Relaxed point defects in Pb4Zr3TiO12 (Pm)

Each is one defect in a periodic cell, named by the atoms that it adds and removes. Nearby atoms may have rearranged, and its site needn't be the most stable one. Unless it was free, the lattice is the bulk crystal's, which may come from another functional.

One interstitial H atom (HO48Pb16Ti4Zr12, charge +1), relaxed in r2SCAN:
81
Lattice="8.3108 0 5.8362 8.5354 0 -5.8078 0 11.5913 0" pbc="T T T"
O 7.047 1.501 -4.681
O 6.895 7.225 -4.623
O 8.949 5.746 -3.34
O 8.822 11.406 -3.252
Zr 6.5 0.012 -3.215
Zr 10.992 0.058 -3.214
Ti 6.466 5.765 -3.21
Ti 10.762 5.767 -3.215
Pb 8.537 8.207 -3.073
Pb 8.441 2.978 -3
H 8.761 10.677 -2.61
O 10.905 1.706 -2.022
O 6.648 4.285 -2.022
O 10.883 7.318 -2.036
O 6.681 9.986 -1.997
O 6.861 1.463 -1.791
O 11.122 4.518 -1.814
O 6.892 7.076 -1.846
O 2.681 10.193 -1.759
O 11.076 10.205 -1.761
O 8.736 3.135 -0.502
O 4.545 8.429 -0.537
O 12.948 8.444 -0.503
O 4.505 2.839 -0.441
O 12.958 2.838 -0.428
O 8.738 8.692 -0.442
Zr 2.315 2.935 -0.297
Zr 14.971 2.932 -0.268
Zr 6.519 2.96 -0.298
Zr 10.739 2.956 -0.303
Zr 14.945 8.648 -0.281
Zr 2.326 8.664 -0.307
Zr 6.556 8.694 -0.346
Zr 10.745 8.665 -0.302
Pb 4.218 5.821 -0.103
Pb 4.209 11.558 -0.146
Pb 12.597 11.571 -0.073
Pb 8.442 0.105 -0.031
Pb 8.413 5.834 -0.027
Pb 12.618 5.805 -0.049
O 2.306 1.262 0.852
O 10.733 1.278 0.859
O 6.542 10.306 0.896
O 14.965 10.337 0.889
O 6.666 4.543 1.039
O 2.506 7.085 1.035
O 10.891 7.07 1.04
O 6.891 1.536 1.128
O 15.093 4.527 1.06
O 2.718 10.081 1.119
O 11.076 10.085 1.131
O 2.602 4.367 1.204
O 11.012 4.358 1.214
O 6.816 7.249 1.202
O 12.848 0.243 2.419
O 4.502 0.262 2.406
O 8.677 11.407 2.398
O 8.811 5.676 2.509
O 4.601 5.931 2.498
O 12.993 5.919 2.52
Zr 10.677 0.015 2.625
Ti 6.397 5.816 2.609
Ti 10.608 5.797 2.63
Zr 6.51 11.587 2.6
Pb 4.203 3.109 2.836
Pb 8.365 3.058 2.806
Pb 12.54 3.053 2.832
Pb 4.14 8.516 2.759
Pb 8.345 8.539 2.802
Pb 12.548 8.547 2.802
O 10.729 1.691 3.808
O 6.549 4.297 3.815
O 10.759 7.319 3.809
O 6.615 9.98 3.861
O 10.985 4.511 4.008
O 6.774 7.12 3.985
O 6.823 1.408 4.089
O 8.627 3.217 5.33
O 8.624 8.751 5.42
Pb 8.228 11.551 5.622
Pb 8.289 5.76 5.715

One interstitial H atom (HO48Pb16Ti4Zr12, charge -1), loosely relaxed in r2SCAN:
81
Lattice="8.3108 0 5.8362 8.5354 0 -5.8078 0 11.5913 0" pbc="T T T"
O 6.912 4.403 -4.645
O 8.81 0.022 -3.338
O 8.92 5.919 -3.297
Zr 6.556 0.022 -3.189
Ti 6.465 5.819 -3.198
Ti 10.701 5.798 -3.186
Pb 8.378 3.003 -3.061
Pb 8.447 8.608 -3.078
Zr 10.807 11.445 -3.052
O 10.761 9.427 -2.507
O 10.956 4.329 -1.957
O 6.715 1.623 -1.924
O 11.07 1.583 -1.897
O 6.841 4.428 -1.892
O 6.694 7.191 -1.878
O 11.146 7.002 -1.775
O 6.783 10.148 -1.786
H 10.773 10.965 -0.958
O 4.514 3.181 -0.507
O 8.763 8.543 -0.542
Zr 10.757 8.817 -0.481
O 12.923 8.809 -0.506
O 8.706 2.877 -0.433
O 12.936 2.999 -0.389
Zr 2.311 2.938 -0.289
Zr 10.714 2.95 -0.318
Zr 14.93 2.948 -0.286
Zr 6.528 2.971 -0.286
Zr 2.292 8.652 -0.324
Zr 6.483 8.686 -0.341
Zr 14.938 8.683 -0.309
O 4.494 8.73 -0.227
Pb 4.177 5.773 -0.078
Pb 12.523 5.84 -0.139
Pb 8.393 5.899 -0.144
Pb 4.085 11.555 -0.077
Pb 8.377 0.089 -0.043
Pb 12.616 0.112 -0.049
Pb 0.079 11.539 0.026
O 2.301 10.372 0.832
O 6.555 1.366 0.972
O 10.907 1.375 0.994
O 15.171 1.432 1.046
O 2.582 1.485 1.123
O 6.793 4.45 1.14
O 2.516 4.486 1.095
O 10.909 4.484 1.079
O 15.04 7.106 1.092
O 6.804 7.179 1.108
O 11.019 7.214 1.102
O 6.857 10.104 1.117
O 15.185 10.174 1.073
O 2.563 7.198 1.182
O 10.914 10.021 1.216
O 8.667 0.17 2.418
O 4.664 5.791 2.428
O 12.878 11.575 2.406
O 8.811 5.885 2.471
O 4.428 11.38 2.482
Zr 10.666 0.021 2.634
O 12.994 5.672 2.556
Ti 6.456 5.78 2.602
Ti 10.592 5.838 2.587
Pb 4.213 8.382 2.641
Pb 12.363 8.653 2.578
Zr 6.449 11.585 2.639
Pb 4.025 2.936 2.734
Pb 8.27 8.591 2.675
Pb 12.551 3.149 2.83
Pb 8.352 2.998 2.87
O 6.579 1.615 3.883
O 10.795 4.382 3.859
O 6.653 7.246 3.878
O 10.902 7.216 3.92
O 10.931 1.5 4.036
O 6.746 4.462 3.961
O 6.785 10.101 3.996
O 10.873 10.059 3.965
O 8.628 2.943 5.335
O 8.601 8.514 5.466
Pb 8.22 5.837 5.748

One interstitial H atom (HO48Pb16Ti4Zr12, atomic moments summing to 0.7 μB), relaxed in r2SCAN:
81
Lattice="8.3108 0 5.8362 8.5354 0 -5.8078 0 11.5913 0" pbc="T T T"
O 6.971 10.085 -4.703
O 6.937 4.359 -4.612
O 8.795 0.243 -3.484
O 8.934 5.945 -3.322
Zr 6.594 0.012 -3.2
Zr 10.802 0.003 -3.182
Ti 6.506 5.797 -3.195
Ti 10.724 5.797 -3.189
Pb 8.472 3.037 -2.994
Pb 8.454 8.562 -3.014
O 10.929 9.833 -2.071
O 6.68 1.652 -1.979
O 10.857 4.284 -2.023
O 6.659 7.304 -2.015
O 2.657 1.451 -1.801
O 11.17 1.498 -1.819
O 6.904 4.494 -1.828
O 11.126 7.072 -1.812
O 6.912 10.163 -1.775
H 9.846 11.079 -1.316
O 4.512 3.187 -0.522
O 12.949 3.198 -0.472
O 8.746 8.409 -0.498
O 4.517 8.768 -0.458
O 8.732 2.798 -0.434
O 12.952 8.724 -0.425
Zr 2.321 2.948 -0.31
Zr 10.751 2.946 -0.304
Zr 6.506 2.978 -0.307
Zr 14.947 2.951 -0.28
Zr 10.752 8.63 -0.288
Zr 14.966 8.649 -0.273
Zr 2.315 8.668 -0.303
Zr 6.536 8.663 -0.3
Pb 4.191 5.822 -0.065
Pb 4.223 0.021 -0.038
Pb 8.328 0.091 -0.035
Pb 8.425 5.822 -0.038
Pb 12.645 5.788 -0.028
Pb 12.663 11.588 -0.005
O 6.471 1.344 0.92
O 14.945 1.296 0.897
O 2.309 10.334 0.854
O 10.807 10.26 0.913
O 2.446 4.548 1.012
O 10.886 4.517 1.048
O 6.674 7.074 1.032
O 2.659 1.52 1.104
O 11.071 1.482 1.09
O 15.104 7.058 1.062
O 6.825 10.094 1.119
O 6.815 4.369 1.203
O 11.024 7.219 1.209
O 2.606 7.25 1.196
O 8.662 0.214 2.407
O 4.455 11.391 2.381
O 12.896 11.392 2.412
O 13.03 5.646 2.508
O 4.604 5.687 2.485
O 8.81 5.948 2.492
Zr 6.454 0 2.645
Zr 10.67 0.002 2.622
Ti 6.397 5.79 2.623
Ti 10.598 5.812 2.633
Pb 4.145 2.999 2.795
Pb 8.333 3.027 2.823
Pb 12.524 3.039 2.796
Pb 4.192 8.487 2.815
Pb 8.337 8.58 2.814
Pb 12.542 8.596 2.825
O 6.515 1.675 3.819
O 10.746 4.293 3.802
O 6.546 7.303 3.802
O 10.742 9.922 3.807
O 6.779 4.494 3.988
O 10.988 7.1 4
O 6.754 10.139 4.044
O 8.625 8.419 5.323
O 8.613 2.827 5.382
Pb 8.338 0.017 5.787
Pb 8.323 5.795 5.798

Tl in place of one Pb atom (O48Pb15Ti4TlZr12, charge +1), loosely relaxed in r2SCAN:
80
Lattice="8.3108 0 5.8362 8.5354 0 -5.8078 0 11.5913 0" pbc="T T T"
O 6.984 1.503 -4.71
O 6.937 7.243 -4.594
O 9.046 5.552 -3.362
O 8.793 11.342 -3.407
Zr 10.764 0.017 -3.209
Ti 6.475 5.801 -3.206
Ti 10.833 5.8 -3.174
Zr 6.587 11.587 -3.199
Pb 8.508 3.042 -3.022
Pb 8.452 8.561 -2.982
Tl 12.669 2.949 -2.891
O 6.636 4.263 -2.061
O 10.767 1.699 -2.036
O 10.868 7.294 -2.021
O 6.629 9.898 -2.026
O 6.925 1.401 -1.751
O 2.703 4.506 -1.793
O 11.229 4.501 -1.776
O 6.914 7.067 -1.818
O 2.679 10.161 -1.752
O 11.148 10.186 -1.769
O 4.533 2.725 -0.489
O 12.951 2.691 -0.492
O 8.748 3.225 -0.518
O 4.525 8.361 -0.51
O 12.952 8.395 -0.482
O 8.725 8.782 -0.436
Zr 2.321 2.92 -0.314
Zr 6.548 2.95 -0.331
Zr 10.738 2.95 -0.288
Zr 14.987 2.931 -0.275
Zr 14.955 8.646 -0.279
Zr 2.356 8.653 -0.282
Zr 6.52 8.679 -0.293
Zr 10.75 8.667 -0.292
Pb 8.454 0.034 -0.072
Pb 4.236 0.056 -0.101
Pb 4.263 5.776 -0.112
Pb 8.417 5.828 -0.064
Pb 12.663 0.01 -0.044
Pb 0.067 5.839 0.011
Pb 12.639 5.809 -0.045
O 2.235 1.218 0.8
O 10.72 1.272 0.873
O 14.95 10.292 0.894
O 6.444 10.354 0.875
O 15.047 4.544 1.009
O 6.616 4.578 0.96
O 2.426 6.939 0.951
O 10.861 7.055 1.031
O 6.954 1.567 1.13
O 11.078 10.068 1.142
O 11.042 4.334 1.23
O 6.813 7.255 1.216
O 2.764 10.068 1.16
O 2.888 4.132 1.343
O 12.884 0.234 2.422
O 4.504 0.68 2.408
O 8.663 11.361 2.403
O 8.808 5.618 2.514
O 13.005 5.959 2.538
O 4.569 6.061 2.466
Zr 6.533 0.029 2.626
Ti 6.333 5.805 2.58
Ti 10.601 5.785 2.639
Zr 10.683 11.582 2.63
Pb 8.348 3.026 2.764
Pb 12.566 3.017 2.822
Pb 8.375 8.489 2.842
Pb 4.211 8.606 2.835
Pb 12.547 8.571 2.797
O 6.246 4.097 3.601
O 10.714 1.678 3.808
O 10.717 7.322 3.794
O 6.464 9.924 3.787
O 6.767 7.029 3.994
O 6.893 1.4 4.092
O 8.623 3.281 5.325
O 8.628 8.755 5.391
Pb 8.322 11.568 5.74

Tl in place of one Pb atom (O48Pb15Ti4TlZr12, atomic moments summing to 0.9 μB), loosely relaxed in r2SCAN:
80
Lattice="8.3108 0 5.8362 8.5354 0 -5.8078 0 11.5913 0" pbc="T T T"
O 6.936 4.325 -4.602
O 6.937 10.014 -4.629
O 8.786 0.236 -3.395
O 8.918 5.954 -3.326
Zr 10.804 0.005 -3.191
Ti 6.515 5.79 -3.198
Ti 10.706 5.805 -3.191
Zr 6.588 11.589 -3.209
Pb 8.461 3.018 -3.003
Pb 8.456 8.592 -3.012
O 6.629 1.686 -2.027
O 10.847 4.285 -2.017
O 6.645 7.321 -2.035
O 10.846 9.915 -2.023
O 2.688 1.426 -1.768
O 11.11 1.434 -1.762
O 6.911 4.507 -1.811
O 2.694 7.092 -1.831
O 11.108 7.091 -1.822
O 6.905 10.176 -1.742
O 4.523 3.185 -0.491
O 12.945 3.198 -0.485
O 8.738 8.404 -0.484
O 12.95 8.763 -0.452
O 8.73 2.795 -0.431
O 4.513 8.784 -0.443
Zr 2.329 2.936 -0.305
Zr 6.525 2.944 -0.306
Zr 10.746 2.948 -0.293
Zr 14.942 2.931 -0.288
Zr 2.309 8.646 -0.315
Zr 6.532 8.656 -0.293
Zr 10.742 8.655 -0.298
Zr 14.971 8.656 -0.265
Pb 4.235 0.012 -0.056
Pb 8.42 0.003 -0.051
Pb 8.419 5.807 -0.051
Pb 12.652 0.021 -0.03
Pb 4.204 5.8 -0.046
Pb 12.64 5.803 -0.028
O 2.297 10.335 0.838
O 6.533 1.271 0.867
O 14.885 1.279 0.893
O 10.742 10.312 0.88
O 2.441 4.533 1.023
O 10.868 4.536 1.042
O 6.656 7.042 1.013
O 15.073 7.023 1.021
O 2.691 1.525 1.128
O 11.106 1.519 1.132
O 6.876 10.066 1.147
O 6.826 4.336 1.22
O 2.606 7.245 1.199
O 11.038 7.248 1.218
O 8.679 0.244 2.398
O 4.475 11.353 2.387
O 12.882 11.357 2.419
O 4.608 5.644 2.488
O 13.037 5.635 2.504
O 8.818 5.96 2.502
Zr 6.48 0.013 2.631
Ti 6.397 5.794 2.628
Ti 10.605 5.804 2.632
Zr 10.689 11.588 2.636
Pb 4.13 3.031 2.795
Pb 8.342 3.035 2.809
Pb 12.561 3.022 2.806
Pb 4.15 8.547 2.831
Pb 8.36 8.566 2.806
Pb 12.568 8.568 2.827
O 6.495 1.709 3.773
O 10.743 4.282 3.81
O 6.523 7.33 3.773
O 10.721 9.903 3.798
O 6.801 4.515 4.011
O 6.832 10.19 4.09
O 8.62 8.357 5.33
O 8.614 2.761 5.39
Tl 8.36 0.023 5.751
Pb 8.309 5.788 5.778
